Relaxed structures from a DFT study of Si on O's site in Ta2O5 (C2/c)

They can include metastable forms and reference structures, such as a clean host or a free molecule. Learned potentials proposed many of the starting structures, and made any amorphous part.

A periodic cell (O119SiTa48), relaxed in r2SCAN:
168
Lattice="-12.8228 0 -0.0563 -3.7247 7.3006 -10.7666 -3.7247 -7.3006 -10.7666" pbc="T T T"
O -17.63 -0.31 -20.963
Si -7.782 -0.89 -20.189
O -10.752 -0.312 -19.467
O -13.198 0.259 -18.989
O -15.975 -0.293 -18.729
O -12.09 -2.115 -18.167
O -18.532 0.301 -18.237
Ta -16.672 1.209 -17.662
Ta -10.242 -1.155 -17.638
O -14.908 1.933 -17.507
O -8.438 -0.484 -17.383
Ta -13.127 1.23 -17.43
Ta -6.678 -1.174 -17.257
O -17.669 -2.093 -16.885
O -17.681 2.756 -16.871
O -11.278 0.342 -16.843
O -7.337 -2.767 -16.325
O -13.768 -0.286 -16.313
O -7.359 2.159 -16.267
O -10.257 -2.182 -16.077
O -16.686 0.244 -16.07
O -10.246 2.694 -16.007
O -12.747 -2.807 -15.501
O -12.768 2.085 -15.471
O -6.352 -0.353 -15.441
Ta -17.331 3.602 -14.957
Ta -10.879 -3.663 -14.936
Ta -17.278 -1.251 -14.917
Ta -10.932 1.195 -14.907
O -9.108 -4.383 -14.828
O -15.526 -1.971 -14.843
Ta -13.74 -1.267 -14.757
O -9.149 0.49 -14.79
O -15.554 2.918 -14.834
Ta -7.33 -3.697 -14.711
Ta -7.388 1.218 -14.689
Ta -13.784 3.642 -14.724
O -5.5 -2.781 -14.164
O -11.935 -0.363 -14.164
O -11.913 4.493 -14.162
O -5.518 2.067 -14.133
O -14.414 -4.608 -13.656
O -14.451 0.243 -13.655
O -8.004 -2.175 -13.62
O -8.024 2.709 -13.584
O -14.402 5.119 -13.582
O -17.302 -5.142 -13.398
O -10.893 -2.708 -13.355
O -17.304 -0.276 -13.353
O -10.91 2.143 -13.325
O -17.326 4.533 -13.341
O -6.979 -4.544 -12.792
O -13.413 -2.113 -12.806
O -7.006 0.345 -12.758
O -13.418 2.753 -12.791
O -6.994 5.208 -12.78
Ta -5.161 6.124 -12.355
Ta -11.533 -6.073 -12.233
O -9.753 -5.367 -12.158
Ta -5.156 -3.668 -12.174
O -16.192 -2.943 -12.164
Ta -11.574 -1.235 -12.219
Ta -5.161 1.224 -12.195
O -16.207 1.922 -12.154
Ta -11.581 3.65 -12.216
Ta -14.436 -3.667 -12.069
O -9.796 -0.519 -12.119
Ta -14.436 1.195 -12.094
O -9.798 4.363 -12.116
Ta -7.987 -6.089 -12.002
Ta -8.02 -1.228 -12.035
Ta -8.027 3.688 -12.015
Ta -14.424 6.149 -12.019
O -12.59 -4.556 -11.479
O -6.173 -2.102 -11.45
O -12.596 0.331 -11.479
O -6.118 2.845 -11.452
O -12.569 5.186 -11.494
O -15.134 -5.22 -11.021
O -15.094 -0.29 -10.954
O -8.681 -2.721 -10.924
O -8.639 2.166 -10.898
O -15.092 4.649 -10.898
O -8.686 7.009 -10.935
O -11.46 -7.043 -10.674
O -11.592 -2.195 -10.656
O -5.11 -4.645 -10.638
O -5.18 0.27 -10.62
O -11.585 2.676 -10.644
O -4.88 5.351 -10.504
O -7.653 -5.226 -10.109
O -14.102 -2.82 -10.122
O -7.675 -0.366 -10.085
O -14.115 2.081 -10.13
O -7.59 4.555 -10.122
Ta -12.235 1.161 -9.553
Ta -12.231 6.088 -9.567
Ta -5.718 -6.159 -9.458
Ta -12.26 -3.725 -9.53
Ta -5.837 -1.263 -9.512
Ta -5.872 3.577 -9.511
Ta -15.215 -6.157 -9.442
O -10.468 -4.394 -9.449
Ta -8.676 -3.725 -9.368
O -4.057 -1.952 -9.421
Ta -15.099 -1.263 -9.385
O -10.467 0.463 -9.448
O -4.056 2.969 -9.42
Ta -15.062 3.575 -9.387
O -10.466 5.327 -9.446
Ta -8.698 1.163 -9.344
Ta -8.7 6.092 -9.332
O -13.284 -5.227 -8.788
O -6.835 -2.818 -8.776
O -13.261 -0.367 -8.813
O -6.821 2.083 -8.767
O -13.345 4.555 -8.776
O -9.351 2.676 -8.252
O -3.234 5.355 -8.341
O -3.001 -4.644 -8.203
O -9.345 -2.196 -8.242
O -2.933 0.269 -8.222
O -12.254 -2.722 -7.973
O -12.298 2.166 -7.999
O -5.844 4.649 -8
O -5.803 -5.219 -7.878
O -5.841 -0.288 -7.944
O -8.347 -4.555 -7.418
O -14.763 -2.103 -7.447
O -8.339 0.331 -7.418
O -14.818 2.845 -7.445
Ta -12.914 -1.229 -6.863
Ta -12.909 3.688 -6.882
Ta -6.498 -3.67 -6.831
O -11.139 -0.52 -6.779
Ta -6.499 1.196 -6.803
O -11.138 4.362 -6.779
Ta -2.958 -3.668 -6.667
O -4.744 -2.942 -6.734
Ta -9.36 -1.237 -6.679
O -4.729 1.923 -6.743
Ta -9.355 3.649 -6.679
Ta -2.952 1.223 -6.647
O -7.524 -2.114 -6.091
O -13.93 0.345 -6.141
O -7.518 2.753 -6.105
O -10.025 2.144 -5.57
O -10.043 -2.708 -5.54
O -3.634 -0.275 -5.545
O -12.931 -2.174 -5.278
O -12.913 2.709 -5.313
O -6.486 0.243 -5.242
O -2.615 -2.78 -4.679
O -9.002 -0.363 -4.733
O -2.596 2.067 -4.709
Ta -13.55 1.219 -4.209
O -5.411 -1.972 -4.055
Ta -7.197 -1.268 -4.141
O -11.789 0.489 -4.11
Ta -3.659 -1.25 -3.981
Ta -10.007 1.193 -3.99
O -1.763 -0.353 -3.402
O -8.169 2.084 -3.425
O -4.25 0.244 -2.826
O -7.169 -0.286 -2.585
O -9.659 0.342 -2.054
O -12.501 -0.483 -1.52
O -2.402 0.301 -0.658

A periodic cell (O119SiTa48, charge +2), relaxed in r2SCAN:
168
Lattice="-12.8228 0 -0.0563 -3.7247 7.3006 -10.7666 -3.7247 -7.3006 -10.7666" pbc="T T T"
O -17.668 -0.296 -20.947
O -10.517 -0.329 -19.545
O -13.073 0.285 -19.022
O -15.981 -0.285 -18.732
O -18.554 0.301 -18.261
O -12.067 -2.075 -18.195
Ta -16.701 1.246 -17.679
Ta -10.255 -1.189 -17.6
O -8.464 -0.47 -17.51
O -14.913 1.92 -17.545
Ta -13.128 1.245 -17.436
Ta -6.708 -1.159 -17.28
O -17.694 -2.089 -16.917
O -11.269 0.343 -16.857
O -17.702 2.775 -16.873
O -7.37 -2.735 -16.336
O -13.764 -0.289 -16.343
O -7.378 2.176 -16.266
O -16.723 0.261 -16.095
O -10.239 -2.16 -16.033
O -10.27 2.698 -16.022
O -12.739 -2.798 -15.515
O -6.39 -0.345 -15.481
O -12.779 2.077 -15.501
Ta -10.893 -3.672 -14.92
O -15.543 -1.961 -14.873
Ta -17.288 -1.227 -14.943
Ta -10.923 1.18 -14.927
O -15.573 2.921 -14.854
Ta -17.349 3.631 -14.942
O -9.121 -4.382 -14.828
Ta -13.752 -1.264 -14.776
O -9.149 0.492 -14.807
Ta -13.797 3.61 -14.754
Ta -7.352 -3.672 -14.723
Ta -7.39 1.242 -14.688
O -5.517 -2.761 -14.17
O -11.949 -0.358 -14.182
O -11.953 4.51 -14.161
O -5.535 2.087 -14.136
O -14.431 -4.601 -13.656
O -14.472 0.244 -13.689
O -8.026 -2.159 -13.63
O -8.044 2.732 -13.587
O -14.459 5.095 -13.592
O -17.317 -5.118 -13.4
O -17.324 -0.258 -13.378
O -10.911 -2.719 -13.345
O -10.923 2.149 -13.344
O -17.336 4.569 -13.329
O -6.993 -4.516 -12.806
O -13.436 -2.113 -12.818
O -7.021 0.361 -12.765
O -13.439 2.747 -12.817
O -6.997 5.229 -12.752
Ta -5.194 6.167 -12.349
Ta -11.527 -6.041 -12.232
O -9.768 -5.337 -12.156
Ta -5.17 -3.617 -12.206
O -16.21 -2.934 -12.164
Ta -11.603 -1.239 -12.221
Ta -5.172 1.238 -12.195
O -16.216 1.937 -12.164
Ta -11.585 3.621 -12.241
Ta -14.454 -3.675 -12.056
O -9.826 -0.507 -12.134
Ta -14.456 1.182 -12.122
O -9.82 4.369 -12.112
Ta -14.339 6.156 -12.099
Ta -7.992 -6.057 -12.028
Ta -8.051 -1.204 -12.049
Ta -8.042 3.682 -12.005
O -12.615 -4.555 -11.477
O -6.192 -2.085 -11.463
O -12.613 0.34 -11.483
O -12.67 5.153 -11.494
O -6.14 2.849 -11.448
O -15.173 -5.214 -10.994
O -15.112 -0.279 -10.963
O -8.706 -2.691 -10.925
O -8.66 2.175 -10.903
O -8.668 7.04 -10.939
O -11.49 -7.051 -10.695
O -11.62 -2.186 -10.655
O -11.598 2.676 -10.658
O -15.299 4.894 -10.67
O -5.156 -4.6 -10.643
O -5.19 0.279 -10.625
O -4.96 5.366 -10.443
O -14.123 2.1 -10.172
O -7.665 -5.182 -10.129
O -14.121 -2.809 -10.127
O -7.689 -0.349 -10.094
O -7.602 4.561 -10.106
Si -3.538 6.018 -9.768
Ta -12.228 1.153 -9.558
Ta -12.271 6.113 -9.559
Ta -5.783 -6.074 -9.481
O -10.493 -4.382 -9.453
Ta -12.289 -3.715 -9.523
Ta -5.851 -1.248 -9.516
Ta -5.885 3.596 -9.491
O -10.456 5.37 -9.48
Ta -15.332 -6.182 -9.43
Ta -8.711 -3.681 -9.364
O -4.074 -1.94 -9.421
Ta -15.119 -1.251 -9.392
O -10.469 0.467 -9.436
O -4.057 2.959 -9.445
Ta -8.716 6.097 -9.357
Ta -8.696 1.169 -9.344
Ta -15.062 3.47 -9.284
O -13.331 -5.203 -8.779
O -6.869 -2.784 -8.77
O -13.279 -0.35 -8.817
O -6.834 2.085 -8.772
O -13.334 4.537 -8.793
O -9.349 2.708 -8.266
O -3.178 5.228 -8.3
O -3.07 -4.652 -8.193
O -9.381 -2.168 -8.241
O -2.95 0.283 -8.221
O -12.271 -2.711 -7.968
O -12.319 2.184 -8.015
O -5.842 -5.142 -7.926
O -5.857 -0.277 -7.944
O -5.856 4.588 -7.94
O -14.785 -2.094 -7.452
O -8.37 -4.526 -7.415
O -8.36 0.35 -7.415
O -14.833 2.83 -7.446
Ta -12.939 -1.223 -6.862
Ta -12.878 3.72 -6.891
Ta -6.532 -3.616 -6.816
O -11.17 -0.492 -6.771
Ta -6.509 1.2 -6.804
O -11.121 4.395 -6.79
Ta -2.983 -3.656 -6.672
O -4.766 -2.922 -6.72
Ta -9.399 -1.209 -6.676
O -4.742 1.927 -6.736
Ta -9.336 3.664 -6.694
Ta -2.99 1.175 -6.609
O -7.553 -2.082 -6.084
O -13.953 0.352 -6.127
O -7.526 2.773 -6.107
O -10.05 2.168 -5.602
O -10.063 -2.696 -5.542
O -3.663 -0.297 -5.531
O -12.952 -2.16 -5.274
O -12.91 2.725 -5.326
O -6.507 0.255 -5.236
O -2.635 -2.769 -4.663
O -9.031 -0.342 -4.73
O -2.611 2.084 -4.714
Ta -13.561 1.255 -4.218
Ta -7.231 -1.245 -4.136
O -11.809 0.501 -4.088
O -5.444 -1.967 -4.039
Ta -3.696 -1.268 -3.952
Ta -10.037 1.23 -4.022
O -1.757 -0.337 -3.369
O -8.193 2.085 -3.424
O -4.265 0.26 -2.838
O -7.201 -0.271 -2.577
O -9.685 0.353 -2.074
O -12.496 -0.522 -1.373
O -2.422 0.351 -0.692

A periodic cell (O119SiTa48, charge +4), relaxed in r2SCAN:
168
Lattice="-12.8228 0 -0.0563 -3.7247 7.3006 -10.7666 -3.7247 -7.3006 -10.7666" pbc="T T T"
O -17.848 -0.32 -20.867
O -10.517 -0.367 -19.537
O -13.039 0.284 -19.031
O -16.008 -0.244 -18.73
O -18.551 0.356 -18.252
O -12.074 -2.073 -18.179
Ta -10.224 -1.235 -17.565
Ta -16.553 1.255 -17.588
O -8.456 -0.486 -17.54
Ta -13.028 1.232 -17.452
O -14.822 1.969 -17.535
Ta -6.709 -1.245 -17.377
O -17.661 -2.076 -16.879
O -11.24 0.345 -16.853
O -17.64 2.766 -16.902
O -13.766 -0.255 -16.359
O -7.367 -2.72 -16.277
O -7.329 2.16 -16.306
O -10.218 -2.161 -15.984
O -16.608 0.295 -16.031
O -10.215 2.709 -16.027
O -12.747 -2.762 -15.483
O -6.322 -0.35 -15.465
O -12.729 2.099 -15.498
Ta -17.301 -1.206 -14.96
Ta -17.286 3.602 -14.965
Ta -10.945 -3.659 -14.884
O -15.538 -1.929 -14.858
Ta -10.882 1.223 -14.913
O -15.526 2.909 -14.859
O -9.159 -4.389 -14.792
Ta -13.776 -1.197 -14.784
O -9.117 0.496 -14.817
Ta -7.405 -3.707 -14.707
Ta -7.343 1.208 -14.726
Ta -13.747 3.629 -14.747
O -5.44 -2.855 -14.155
O -11.921 -0.335 -14.173
O -11.944 4.533 -14.153
O -5.5 2.093 -14.14
O -14.434 -4.597 -13.624
O -7.955 -2.179 -13.575
O -14.427 0.28 -13.644
O -8.02 2.7 -13.604
O -14.47 5.15 -13.617
O -17.343 -0.298 -13.359
O -17.219 4.589 -13.365
O -10.926 -2.694 -13.313
O -10.909 2.175 -13.33
O -17.176 -5.385 -13.068
O -6.948 -4.526 -12.792
O -13.436 -2.075 -12.817
O -7.005 0.348 -12.77
O -13.425 2.791 -12.798
O -7.011 5.194 -12.757
Ta -5.208 -3.449 -12.278
Ta -11.573 -1.13 -12.272
Ta -11.572 -6.087 -12.214
O -16.212 -2.937 -12.178
O -9.803 -0.451 -12.153
Ta -5.168 1.236 -12.184
O -16.218 1.939 -12.161
Ta -11.59 3.659 -12.219
Ta -5.264 5.918 -12.228
Ta -8.005 -6.068 -12.055
O -9.78 -5.383 -12.118
Ta -14.392 -3.577 -12.094
Ta -14.446 1.237 -12.064
O -9.815 4.377 -12.112
Ta -14.426 6.086 -12.05
Ta -8.045 -1.159 -12.027
Ta -8.073 3.598 -11.996
O -12.667 -4.545 -11.464
O -12.594 0.363 -11.486
O -12.649 5.239 -11.48
Si -4.026 -6.012 -11.401
O -6.155 -2.068 -11.419
O -6.189 2.771 -11.444
O -15.343 -5.293 -11.068
O -8.672 -2.685 -10.926
O -15.093 -0.276 -10.95
O -8.714 2.128 -10.909
O -15.17 4.637 -10.941
O -8.569 7.044 -10.907
O -5.043 -4.68 -10.776
O -11.582 -2.119 -10.675
O -11.6 -7.031 -10.636
O -5.167 0.282 -10.603
O -11.597 2.723 -10.634
O -5.173 5.114 -10.593
O -7.566 -5.174 -10.12
O -14.125 -2.832 -10.131
O -7.678 -0.353 -10.082
O -14.099 2.1 -10.117
O -7.682 4.498 -10.078
Ta -12.187 -3.577 -9.598
Ta -5.926 -6.098 -9.456
O -10.446 -4.36 -9.474
Ta -5.823 -1.183 -9.451
Ta -12.264 1.213 -9.522
Ta -5.847 3.59 -9.476
O -10.477 5.379 -9.455
Ta -12.263 6.054 -9.524
O -4.062 -1.932 -9.406
Ta -15.112 -1.235 -9.377
O -10.489 0.491 -9.43
O -4.061 2.916 -9.397
Ta -15.118 3.636 -9.377
Ta -8.679 -3.618 -9.338
Ta -8.716 1.176 -9.307
Ta -8.695 6.037 -9.349
Ta -14.939 -6.045 -9.233
O -13.262 -5.199 -8.838
O -6.826 -2.772 -8.765
O -13.27 -0.349 -8.793
O -13.272 4.525 -8.786
O -6.861 2.065 -8.747
O -2.995 -4.591 -8.241
O -9.35 -2.16 -8.233
O -2.94 0.27 -8.191
O -9.368 2.707 -8.231
O -2.965 5.136 -8.203
O -12.244 -2.703 -7.983
O -5.735 -5.129 -7.936
O -5.824 -0.257 -7.877
O -12.27 2.155 -7.934
O -5.85 4.567 -7.91
O -8.288 -4.526 -7.432
O -14.752 -2.1 -7.436
O -8.349 0.347 -7.388
O -14.765 2.788 -7.412
Ta -12.918 -1.203 -6.855
Ta -6.494 -3.6 -6.816
O -11.144 -0.496 -6.754
Ta -6.512 1.258 -6.78
Ta -12.929 3.649 -6.816
O -11.159 4.371 -6.752
O -4.713 -2.902 -6.722
O -4.729 1.955 -6.698
Ta -9.381 3.673 -6.662
Ta -2.96 -3.62 -6.629
Ta -9.375 -1.191 -6.642
Ta -2.961 1.247 -6.633
O -7.514 -2.086 -6.072
O -7.539 2.796 -6.067
O -13.917 0.347 -6.048
O -10.03 -2.701 -5.547
O -3.63 -0.275 -5.54
O -10.042 2.171 -5.541
O -12.916 -2.183 -5.295
O -6.523 0.285 -5.216
O -12.948 2.72 -5.203
O -2.601 -2.789 -4.697
O -9.026 -0.347 -4.716
O -2.604 2.072 -4.639
Ta -13.597 1.165 -4.162
Ta -7.178 -1.232 -4.125
O -11.831 0.488 -4.059
O -5.409 -1.944 -4.04
Ta -3.632 -1.241 -3.989
Ta -10.038 1.2 -3.978
O -1.779 -0.373 -3.389
O -8.212 2.085 -3.379
O -4.272 0.26 -2.842
O -7.192 -0.277 -2.54
O -9.712 0.341 -2.02
O -12.578 -0.29 -1.273
O -2.295 0.366 -0.74

A periodic cell (O119SiTa48, charge -1, atomic moments summing to 0.7 μB), relaxed in r2SCAN:
168
Lattice="-12.8228 0 -0.0563 -3.7247 7.3006 -10.7666 -3.7247 -7.3006 -10.7666" pbc="T T T"
O -17.747 -0.339 -20.958
Si -7.89 -0.842 -20.225
O -10.754 -0.322 -19.51
O -13.207 0.256 -19.006
O -15.994 -0.26 -18.736
O -12.108 -2.1 -18.186
O -18.507 0.333 -18.203
Ta -10.242 -1.154 -17.667
Ta -16.681 1.264 -17.631
O -14.895 1.944 -17.501
O -8.446 -0.495 -17.351
Ta -13.122 1.225 -17.446
Ta -6.68 -1.16 -17.3
O -17.674 -2.076 -16.905
O -11.276 0.341 -16.866
O -17.676 2.785 -16.859
O -7.324 -2.753 -16.353
O -13.77 -0.29 -16.323
O -7.357 2.183 -16.257
O -10.281 -2.167 -16.093
O -16.67 0.261 -16.062
O -10.248 2.675 -16.035
O -12.759 -2.805 -15.514
O -6.35 -0.338 -15.467
O -12.762 2.06 -15.486
Ta -10.883 -3.652 -14.957
O -15.532 -1.964 -14.857
Ta -17.281 -1.233 -14.937
Ta -10.913 1.202 -14.928
Ta -17.339 3.688 -14.869
O -9.108 -4.359 -14.845
Ta -13.742 -1.263 -14.761
O -9.131 0.501 -14.786
O -15.564 2.936 -14.818
Ta -13.785 3.606 -14.758
Ta -7.326 -3.669 -14.729
Ta -7.373 1.235 -14.685
O -5.504 -2.767 -14.178
O -11.937 -0.357 -14.183
O -11.899 4.478 -14.176
O -5.509 2.097 -14.116
O -14.42 -4.613 -13.666
O -14.457 0.247 -13.656
O -14.373 5.11 -13.651
O -8.007 -2.148 -13.641
O -8.003 2.731 -13.579
O -17.301 -5.119 -13.404
O -10.897 -2.698 -13.375
O -17.308 -0.269 -13.366
O -10.904 2.141 -13.336
O -17.328 4.618 -13.29
O -7.001 -4.509 -12.804
O -13.414 -2.107 -12.815
O -7.001 0.352 -12.763
O -13.415 2.749 -12.804
O -6.976 5.258 -12.715
Ta -11.574 -6.079 -12.271
O -9.833 -5.306 -12.177
Ta -5.151 -3.646 -12.187
O -16.199 -2.913 -12.182
Ta -11.588 -1.231 -12.236
Ta -5.162 1.227 -12.198
Ta -11.565 3.649 -12.236
Ta -5.106 6.251 -12.153
Ta -14.451 -3.684 -12.073
O -9.804 -0.51 -12.134
Ta -14.436 1.205 -12.096
O -16.208 1.929 -12.149
O -9.79 4.365 -12.114
Ta -14.375 6.111 -12.09
Ta -8.065 -6.021 -12.029
Ta -8.033 -1.219 -12.043
Ta -7.998 3.723 -12.012
O -12.601 -4.546 -11.492
O -6.176 -2.096 -11.459
O -12.601 0.339 -11.484
O -12.571 5.188 -11.504
O -6.133 2.826 -11.439
O -15.145 -5.178 -10.998
O -8.688 -2.712 -10.946
O -15.093 -0.273 -10.945
O -8.645 2.177 -10.906
O -15.108 4.625 -10.945
O -8.741 7.045 -10.948
O -11.538 -7.028 -10.685
O -5.079 -4.657 -10.673
O -11.588 -2.184 -10.671
O -11.588 2.681 -10.66
O -5.175 0.27 -10.624
O -4.912 5.165 -10.459
O -7.697 -5.21 -10.135
O -14.1 -2.8 -10.129
O -7.676 -0.362 -10.099
O -14.118 2.101 -10.136
O -7.612 4.55 -10.104
Ta -5.684 -6.26 -9.607
Ta -12.234 1.17 -9.559
Ta -12.263 6.119 -9.556
O -10.477 -4.385 -9.461
Ta -12.267 -3.711 -9.544
Ta -5.836 -1.257 -9.517
O -10.471 0.473 -9.451
Ta -5.842 3.559 -9.502
O -10.505 5.348 -9.458
Ta -15.225 -6.133 -9.402
Ta -8.684 -3.718 -9.38
O -4.054 -1.945 -9.429
Ta -15.095 -1.256 -9.381
Ta -8.691 1.178 -9.359
O -4.045 2.92 -9.366
Ta -15.069 3.599 -9.406
Ta -8.725 6.096 -9.364
O -13.269 -5.21 -8.779
O -6.839 -2.808 -8.792
O -13.257 -0.352 -8.809
O -6.836 2.058 -8.772
O -13.36 4.567 -8.789
O -3.231 5.395 -8.401
O -9.347 -2.178 -8.268
O -9.359 2.687 -8.265
O -3 -4.629 -8.188
O -2.936 0.266 -8.209
O -12.254 -2.707 -7.986
O -12.3 2.179 -8.008
O -5.859 4.616 -7.972
O -5.79 -5.213 -7.948
O -5.838 -0.288 -7.949
O -14.82 2.851 -7.451
O -8.366 -4.556 -7.44
O -14.756 -2.091 -7.443
O -8.339 0.333 -7.422
Ta -6.437 -3.769 -6.924
Ta -12.883 -1.211 -6.856
Ta -12.925 3.683 -6.88
O -11.114 -0.532 -6.765
Ta -6.512 1.196 -6.813
O -11.15 4.369 -6.795
O -4.727 -2.92 -6.733
Ta -9.311 -1.266 -6.68
O -4.734 1.914 -6.739
Ta -9.366 3.666 -6.7
Ta -2.949 -3.635 -6.644
Ta -2.956 1.228 -6.64
O -7.521 -2.116 -6.094
O -13.921 0.354 -6.137
O -7.525 2.759 -6.115
O -10.043 -2.738 -5.568
O -10.037 2.152 -5.598
O -3.598 -0.262 -5.503
O -12.924 -2.153 -5.268
O -6.484 0.241 -5.253
O -12.928 2.719 -5.315
O -2.607 -2.761 -4.659
O -9.002 -0.361 -4.734
O -2.598 2.086 -4.709
Ta -7.169 -1.297 -4.173
Ta -13.568 1.204 -4.196
O -11.798 0.502 -4.129
O -5.375 -1.951 -4.021
Ta -10.012 1.193 -4.031
Ta -3.619 -1.211 -3.915
O -8.186 2.095 -3.446
O -1.758 -0.318 -3.333
O -4.304 0.294 -2.842
O -7.186 -0.284 -2.612
O -9.672 0.347 -2.083
O -12.397 -0.471 -1.577
O -2.547 0.387 -0.751

A periodic cell (O119SiTa48, charge +1, atomic moments summing to 0.8 μB), relaxed in r2SCAN:
168
Lattice="-12.8228 0 -0.0563 -3.7247 7.3006 -10.7666 -3.7247 -7.3006 -10.7666" pbc="T T T"
O -17.684 -0.302 -20.943
O -10.523 -0.345 -19.539
O -13.074 0.287 -19.016
O -15.98 -0.286 -18.732
O -18.551 0.299 -18.26
O -12.067 -2.084 -18.189
Ta -16.692 1.246 -17.685
Ta -10.251 -1.186 -17.615
O -8.459 -0.477 -17.503
O -14.909 1.917 -17.533
Ta -13.123 1.233 -17.425
Ta -6.704 -1.164 -17.275
O -17.688 -2.095 -16.918
O -11.268 0.341 -16.858
O -17.697 2.772 -16.868
O -7.364 -2.738 -16.329
O -13.759 -0.293 -16.329
O -7.373 2.173 -16.258
O -16.72 0.256 -16.095
O -10.239 -2.17 -16.044
O -10.261 2.683 -16.031
O -12.737 -2.807 -15.512
O -6.381 -0.351 -15.469
O -12.774 2.078 -15.491
Ta -10.883 -3.671 -14.928
O -15.542 -1.969 -14.876
Ta -17.286 -1.225 -14.946
Ta -10.921 1.175 -14.926
Ta -17.346 3.623 -14.941
O -9.114 -4.388 -14.828
Ta -13.753 -1.282 -14.763
O -9.146 0.484 -14.804
O -15.571 2.915 -14.848
Ta -7.345 -3.675 -14.715
Ta -7.389 1.232 -14.681
Ta -13.794 3.61 -14.747
O -5.512 -2.764 -14.172
O -11.944 -0.361 -14.182
O -11.952 4.503 -14.159
O -5.529 2.082 -14.134
O -14.428 -4.609 -13.651
O -14.47 0.236 -13.683
O -8.024 -2.166 -13.624
O -8.037 2.72 -13.576
O -14.453 5.088 -13.577
O -17.308 -5.115 -13.399
O -17.317 -0.263 -13.376
O -10.901 -2.724 -13.348
O -10.918 2.151 -13.347
O -17.33 4.564 -13.326
O -6.984 -4.521 -12.805
O -13.426 -2.117 -12.82
O -7.012 0.356 -12.761
O -13.435 2.741 -12.809
O -6.994 5.22 -12.746
Ta -5.189 6.16 -12.353
Ta -11.527 -6.044 -12.24
O -9.763 -5.345 -12.162
Ta -5.161 -3.616 -12.206
O -16.208 -2.909 -12.171
Ta -11.608 -1.247 -12.226
Ta -5.173 1.23 -12.193
O -16.214 1.931 -12.165
Ta -11.581 3.621 -12.238
O -9.827 -0.509 -12.14
Ta -14.456 1.179 -12.118
O -9.818 4.366 -12.108
Ta -14.339 6.16 -12.086
Ta -7.988 -6.05 -12.005
Ta -14.468 -3.703 -12.037
Ta -8.057 -1.213 -12.038
Ta -8.041 3.68 -11.996
O -12.603 -4.552 -11.478
O -6.19 -2.082 -11.462
O -12.61 0.334 -11.483
O -12.662 5.151 -11.488
O -6.135 2.841 -11.45
O -15.173 -5.203 -10.981
O -15.111 -0.28 -10.956
O -8.705 -2.688 -10.92
O -8.661 2.17 -10.898
O -8.657 7.024 -10.948
O -11.503 -7.051 -10.698
O -11.612 -2.185 -10.653
O -11.59 2.669 -10.656
O -15.3 4.882 -10.666
O -5.148 -4.603 -10.644
O -5.18 0.275 -10.62
O -4.957 5.356 -10.443
O -14.115 2.091 -10.171
O -7.698 -5.188 -10.139
O -14.117 -2.806 -10.124
O -7.683 -0.349 -10.094
O -7.59 4.551 -10.102
Si -3.539 5.995 -9.758
Ta -12.223 1.147 -9.56
Ta -12.255 6.107 -9.56
Ta -5.662 -6.113 -9.496
O -10.492 -4.387 -9.451
Ta -12.283 -3.717 -9.524
Ta -5.848 -1.255 -9.518
Ta -5.881 3.583 -9.49
O -10.447 5.392 -9.467
Ta -15.364 -6.204 -9.409
Ta -8.7 -3.706 -9.365
O -4.07 -1.944 -9.418
Ta -15.113 -1.255 -9.385
O -10.467 0.456 -9.435
O -4.049 2.953 -9.441
Ta -8.68 6.109 -9.35
Ta -8.696 1.165 -9.338
Ta -15.053 3.46 -9.277
O -13.312 -5.198 -8.769
O -6.868 -2.787 -8.775
O -13.275 -0.352 -8.812
O -6.834 2.074 -8.769
O -13.331 4.532 -8.792
O -9.351 2.699 -8.265
O -3.171 5.213 -8.291
O -3.07 -4.658 -8.181
O -9.386 -2.17 -8.241
O -2.947 0.277 -8.215
O -5.83 -5.139 -7.952
O -12.265 -2.708 -7.968
O -12.311 2.18 -8.017
O -5.852 -0.284 -7.943
O -5.849 4.577 -7.94
O -8.371 -4.528 -7.418
O -14.78 -2.098 -7.447
O -8.353 0.343 -7.411
O -14.827 2.823 -7.438
Ta -12.926 -1.225 -6.858
Ta -12.875 3.713 -6.89
Ta -6.517 -3.645 -6.836
O -11.162 -0.498 -6.76
Ta -6.506 1.193 -6.804
O -11.118 4.391 -6.79
Ta -2.979 -3.656 -6.661
O -4.759 -2.922 -6.714
Ta -9.384 -1.226 -6.679
O -4.738 1.921 -6.734
Ta -9.334 3.661 -6.692
Ta -2.987 1.167 -6.6
O -7.55 -2.097 -6.086
O -13.949 0.345 -6.126
O -7.523 2.764 -6.108
O -10.047 2.166 -5.599
O -10.063 -2.702 -5.536
O -3.663 -0.3 -5.524
O -12.946 -2.165 -5.269
O -12.908 2.715 -5.328
O -6.502 0.247 -5.237
O -2.63 -2.773 -4.657
O -9.025 -0.346 -4.721
O -2.606 2.079 -4.71
Ta -13.557 1.246 -4.213
Ta -7.228 -1.256 -4.141
O -11.805 0.495 -4.088
O -5.44 -1.971 -4.036
Ta -10.031 1.224 -4.019
Ta -3.693 -1.267 -3.938
O -1.758 -0.342 -3.379
O -8.187 2.082 -3.425
O -4.249 0.253 -2.822
O -7.196 -0.276 -2.581
O -9.68 0.352 -2.07
O -12.492 -0.524 -1.384
O -2.397 0.352 -0.668
